Relaxed structures: P63/mmc MoS2(0001) on R-3m B6O(0001)

3 cells of MoS2(0001) on 1 of B6O(0001), with [01-10] along [11-20]; the film is strained by −2.3% and −2.3% in the plane and +1.7% along its normal. The learned potential PET-MAD placed the film on the substrate, for up to three pairs of terminations. DFT then relaxed up to 6 Å on each side of the interface, with the rest of the substrate held and the rest of the film rigid, and the same atoms of each slab alone.

The interface (48 B, 12 Mo, 8 O and 24 S atoms), relaxed in r2SCAN+rVV10:
92
Lattice="5.3727 0 0 -2.6864 4.6529 0 0 0 51.84" pbc="T T F"
B 1.869 1.081 6.718
B 3.5 1.081 6.716
B 2.687 2.494 6.718
O 0.001 3.103 7.463
B -1.255 2.378 7.67
B 1.258 2.377 7.676
B 0 4.554 7.672
B 1.257 0.728 8.333
B 4.118 0.726 8.33
B 2.686 3.203 8.333
O 0 0.001 8.623
B 2.688 0.533 9.365
B 1.805 2.062 9.365
B 3.569 2.062 9.364
B -0.89 2.588 10.672
B 0.89 2.588 10.672
B 0 4.13 10.672
O 0 0 11.503
B 0 1.472 11.73
B -1.412 3.917 11.73
B 1.412 3.917 11.73
B 2.686 0.079 12.376
B 1.412 2.287 12.376
B 3.961 2.287 12.376
O 2.686 1.551 12.603
B 0 2.074 13.434
B -0.89 3.616 13.434
B 0.89 3.616 13.434
B 0 1.028 14.759
B -1.796 4.139 14.759
B 1.796 4.139 14.759
O 2.686 1.551 15.59
B 1.412 0.815 15.817
B 3.961 0.815 15.817
B 2.686 3.023 15.817
B 0 1.63 16.463
B -1.275 3.838 16.463
B 1.275 3.838 16.463
O 0 3.102 16.69
B 0.892 0.509 17.519
B 4.486 0.518 17.52
B 2.681 3.625 17.52
B 1.801 1.027 18.85
B 3.582 1.045 18.851
B 2.676 2.579 18.85
O 0 3.102 19.643
B 1.254 2.347 19.909
B -1.28 2.393 19.91
B 0.027 4.564 19.911
B 1.289 0.704 20.541
B 4.119 0.765 20.541
B 2.65 3.185 20.54
O 0 0 20.779
B 2.742 0.565 21.567
B 1.801 1.997 21.564
B 3.513 2.096 21.568
S 0.901 1.627 23.437
S -1.74 3.044 23.433
S 0.807 4.625 23.434
Mo 2.674 1.548 25.054
Mo -0.009 3.099 25.082
Mo 2.676 4.651 25.098
S 3.577 0 26.654
S 0.882 1.543 26.656
S 3.567 3.103 26.653
S 2.676 1.548 29.788
S -0.01 3.099 29.788
S 2.676 4.65 29.788
Mo 0.884 1.548 31.365
Mo 3.57 3.099 31.365
Mo 0.884 4.65 31.365
S 2.675 1.549 32.943
S -0.011 3.1 32.943
S 2.675 4.651 32.943
S 0.883 1.548 36.09
S 3.57 3.099 36.09
S 0.883 4.65 36.09
Mo 2.675 1.547 37.667
Mo -0.011 3.098 37.667
Mo 2.675 4.649 37.667
S 0.884 1.548 39.244
S 3.571 3.098 39.244
S 0.884 4.649 39.244
S 2.674 1.546 42.29
S -0.012 3.097 42.29
S 2.674 4.648 42.29
Mo 0.882 1.544 43.867
Mo 3.568 3.095 43.867
Mo 0.882 4.646 43.867
S 2.674 1.546 45.444
S -0.012 3.097 45.444
S 2.674 4.648 45.444

The strained slab of P63/mmc MoS2(0001) alone (12 Mo and 24 S atoms), relaxed in r2SCAN+rVV10:
36
Lattice="5.3727 0 0 -2.6864 4.6529 0 0 0 35.84" pbc="T T F"
S 0.888 1.55 6.994
S 3.574 3.101 6.994
S 0.887 4.652 6.994
Mo 2.678 1.549 8.57
Mo -0.009 3.1 8.571
Mo 2.678 4.651 8.57
S 3.572 0.001 10.146
S 0.886 1.552 10.146
S 3.572 3.103 10.146
S 2.677 1.546 13.19
S -0.009 3.097 13.19
S 2.677 4.647 13.19
Mo 0.885 1.546 14.767
Mo 3.571 3.096 14.767
Mo 0.885 4.647 14.767
S 2.676 1.546 16.345
S -0.01 3.097 16.345
S 2.676 4.648 16.345
S 0.884 1.546 19.492
S 3.571 3.097 19.492
S 0.884 4.648 19.492
Mo 2.676 1.545 21.069
Mo -0.01 3.096 21.069
Mo 2.676 4.647 21.069
S 0.885 1.545 22.646
S 3.572 3.096 22.646
S 0.885 4.647 22.646
S 2.675 1.544 25.692
S -0.011 3.095 25.692
S 2.675 4.646 25.692
Mo 0.883 1.542 27.269
Mo 3.569 3.093 27.269
Mo 0.883 4.644 27.269
S 2.675 1.544 28.846
S -0.011 3.095 28.846
S 2.675 4.646 28.846
